Relaxed surfaces of CdSb2 (I4122)

Miller indices refer to the conventional cell with roughly a = 8.7 Å, c = 4.9 Å. A slab's termination, or an adsorbate's site, needn't be the most stable one. Unless it was free, the lattice is the bulk crystal's, which may come from another functional.

A (321) slab (20 Cd and 40 Sb atoms), relaxed in r2SCAN+rVV10 with the first 24 atoms held:
60
Lattice="13.2326 0 0 1.8172 13.1588 0 0 0 25.2219" pbc="T T F"
Sb 4.187 8.996 10.972
Sb 10.804 8.996 10.972
Cd 5.125 11.737 10.981
Cd 11.742 11.737 10.981
Sb 1.367 9.174 11.065
Sb 7.983 9.174 11.065
Sb 3.766 2.35 11.532
Sb 10.383 2.35 11.532
Cd 3.737 6.189 11.523
Cd 10.353 6.189 11.523
Sb 5.627 4.235 12.522
Sb 12.243 4.235 12.522
Cd 1.389 2.704 13.148
Cd 8.005 2.704 13.148
Sb 2.268 13.122 13.139
Sb 8.884 13.122 13.139
Sb 4.246 0.141 13.232
Sb 10.863 0.141 13.232
Sb 1.847 6.476 13.699
Sb 8.463 6.476 13.699
Cd 1.817 10.315 13.69
Cd 8.434 10.315 13.69
Sb 3.707 8.361 14.689
Sb 10.324 8.361 14.689
Sb 2.823 7.029 7.221
Cd 2.833 10.295 7.909
Sb 11.001 8.42 8.196
Sb 4.966 8.677 8.187
Sb 5.96 4.752 8.596
Sb 10.163 5.712 8.641
Cd 13.72 7.758 8.634
Sb 3.181 4.869 9.004
Sb 7.356 11.255 9.24
Sb 14.032 11.426 9.347
Cd 12.701 2.318 9.749
Sb 12.781 5.054 9.688
Cd 6.274 2.347 9.875
Cd 7.53 6.597 9.982
Sb 0.931 0.053 10.324
Sb 9.27 13.039 10.298
Sb 9.066 4.135 15.245
Sb 5.137 4.195 15.338
Sb 2.335 4.251 15.358
Cd 6.176 6.94 15.535
Cd 12.814 6.94 15.467
Cd 12.349 1.331 15.631
Cd 5.524 1.417 15.638
Sb 11.834 4.093 15.779
Sb 13.244 10.707 15.915
Sb 6.583 10.783 15.923
Cd 10.579 11.665 16.196
Cd 3.834 11.076 16.689
Sb 14.796 12.524 17.448
Sb 8.235 12.614 17.366
Sb 3.146 8.306 17.474
Sb 9.723 8.849 17.475
Sb 13.578 8.496 17.682
Sb 6.915 8.582 17.691
Sb 9.859 3.555 17.917
Cd 9.983 6.244 18.013
